Relaxed crystal structures

HgZnBe2Te4 (I-4), relaxed in r2SCAN+rVV10:
{"group": "I-4", "cell": {"a": 6.007, "c": 11.743}, "sites": [["Hg", "2a", 0, 0, 0], ["Zn", "2c", 0, 0.5, 0.25], ["Be", "2b", 0, 0, 0.5], ["Be", "2d", 0, 0.5, 0.75], ["Te", "8g", 0.2885, 0.2622, 0.1301]]}

HgZn2BeSe4 (I-42m), relaxed in r2SCAN+rVV10:
{"group": "I-42m", "cell": {"a": 5.684, "c": 11.038}, "sites": [["Hg", "2a", 0, 0, 0], ["Be", "2b", 0, 0, 0.5], ["Zn", "4d", 0, 0.5, 0.25], ["Se", "8i", 0.2809, 0.2809, 0.1251]]}

HgZn3BeSe5 (P1), relaxed in r2SCAN+rVV10:
{"group": "P1", "cell": {"a": 6.931, "b": 6.879, "c": 5.665, "alpha": 65.67, "beta": 65.85, "gamma": 79.93}, "sites": [["Hg", "1a", 0, 0, 0], ["Zn", "1a", 0.2057, 0.5859, 0.6034], ["Be", "1a", 0.3975, 0.1976, 0.2019], ["Zn", "1a", 0.584, 0.7913, 0.8098], ["Zn", "1a", 0.7878, 0.3913, 0.4074], ["Se", "1a", 0.3174, 0.9066, 0.1737], ["Se", "1a", 0.4923, 0.474, 0.7819], ["Se", "1a", 0.6581, 0.1006, 0.369], ["Se", "1a", 0.8903, 0.676, 0.944], ["Se", "1a", 0.1168, 0.3093, 0.4974]]}

CuHgZnAlS4 (I-4), relaxed in r2SCAN+rVV10:
{"group": "I-4", "cell": {"a": 5.451, "c": 10.824}, "sites": [["Hg", "2a", 0, 0, 0], ["Zn", "2b", 0, 0, 0.5], ["Cu", "2c", 0, 0.5, 0.25], ["Al", "2d", 0, 0.5, 0.75], ["S", "8g", 0.2709, 0.2635, 0.1365]]}
